Relaxed crystal structures

K2Si2O5 (Pbcn), relaxed in HSE06:
{"group": "Pbcn", "cell": {"a": 7.012, "b": 5.237, "c": 16.273}, "sites": [["O", "4c", 0, 0.2611, 0.25], ["Si", "8d", 0.115, 0.229, 0.1642], ["O", "8d", 0.2851, 0.4444, 0.1645], ["O", "8d", 0.9799, 0.2537, 0.0867], ["K", "8d", 0.5946, 0.248, 0.0713]]}

K2B2S5 (Pbcn), relaxed in HSE06:
{"group": "Pbcn", "cell": {"a": 14.457, "b": 9.163, "c": 9.056}, "sites": [["S", "4c", 0, 0.9202, 0.25], ["B", "8d", 0.0984, 0.0447, 0.252], ["S", "8d", 0.0716, 0.2396, 0.2513], ["S", "8d", 0.217, -0.0023, 0.2541], ["K", "8d", 0.2482, 0.2505, 0.5042]]}

Na2S7 (Pbcn), relaxed in HSE06:
{"group": "Pbcn", "cell": {"a": 14.996, "b": 7.922, "c": 8.348}, "sites": [["S", "4c", 0, 0.4055, 0.25], ["S", "8d", 0.9746, 0.2511, 0.4455], ["S", "8d", 0.1337, 0.108, 0.1029], ["S", "8d", 0.2486, 0.2498, 0.0884], ["Na", "8d", 0.286, -0.0023, 0.3418]]}

K2B2OS4 (Pbcn), relaxed in HSE06:
{"group": "Pbcn", "cell": {"a": 14.162, "b": 7.806, "c": 8.712}, "sites": [["O", "4c", 0, 0.0116, 0.25], ["B", "8d", 0.0788, 0.0956, 0.3038], ["S", "8d", 0.0687, 0.3327, 0.2918], ["S", "8d", 0.1825, 1.0037, 0.3791], ["K", "8d", 0.1853, 0.3021, 0.6377]]}

Na2Si2S5 (Pbcn), relaxed in HSE06:
{"group": "Pbcn", "cell": {"a": 11.88, "b": 8.261, "c": 9.819}, "sites": [["S", "4c", 0, 0.2278, 0.25], ["Si", "8d", 0.0743, 0.0642, 0.102], ["S", "8d", 0.2451, 0.0527, 0.1232], ["S", "8d", 0.0196, 0.1601, 0.909], ["Na", "8d", 0.2355, 0.3126, 0.3318]]}

MgBe2Cl6 (Pbcn), relaxed in HSE06:
{"group": "Pbcn", "cell": {"a": 11.356, "b": 10.789, "c": 6.445}, "sites": [["Mg", "4c", 0, 0.1127, 0.75], ["Be", "8d", 0.2957, 0.0847, 0.104], ["Cl", "8d", 0.1155, 0.0797, 0.0866], ["Cl", "8d", 0.3533, 0.26, 0.0759], ["Cl", "8d", 0.3638, 0.0232, 0.3763]]}

MgBe2Cl6 (I-42d), relaxed in HSE06:
{"group": "I-42d", "cell": {"a": 5.574, "c": 28.814}, "sites": [["Mg", "4a", 0, 0, 0], ["Be", "8c", 0, 0, 0.3377], ["Cl", "8d", 0.6904, 0.25, 0.125], ["Cl", "16e", 0.2746, 0.1983, 0.0482]]}

MgBe2Cl6 (Pna21), relaxed in HSE06:
{"group": "Pna2_1", "cell": {"a": 6.257, "b": 10.793, "c": 11.374}, "sites": [["Mg", "4a", 0.2103, 0.1359, 0], ["Be", "4a", 0.0474, 0.3289, 0.3013], ["Be", "4a", 0.1277, 0.8307, 0.1968], ["Cl", "4a", 0.032, 0.9941, 0.1328], ["Cl", "4a", 0.0423, 0.3248, 0.1184], ["Cl", "4a", 0.0689, 0.3051, 0.6374], ["Cl", "4a", 0.1239, 0.8276, 0.3791], ["Cl", "4a", 0.135, 0.4983, 0.3542], ["Cl", "4a", 0.2432, 0.1947, 0.3617]]}

K2B2S5 (Pnma), relaxed in HSE06:
{"group": "Pnma", "cell": {"a": 13.149, "b": 8.605, "c": 8.588}, "sites": [["K", "8d", 0.1689, 0.0055, 0.0177], ["B", "4c", 0.0112, 0.25, 0.3022], ["B", "4c", 0.1156, 0.25, 0.5966], ["S", "4c", 0.1391, 0.25, 0.3861], ["S", "4c", 0.215, 0.25, 0.7349], ["S", "4c", 0.4075, 0.25, 0.0576], ["S", "4c", 0.4831, 0.25, 0.8449], ["S", "4c", 0.4891, 0.25, 0.4002]]}

K2B2S5 (Aea2), relaxed in HSE06:
{"group": "Aea2", "cell": {"a": 14.721, "b": 8.957, "c": 9.163}, "sites": [["S", "4a", 0, 0, 0.92], ["B", "8b", 0.0964, 0.0019, 0.0448], ["S", "8b", 0.0703, 0.0013, 0.2395], ["S", "8b", 0.2129, 0.0039, -0.0025], ["K", "8b", 0.2489, 0.2539, 0.2498]]}
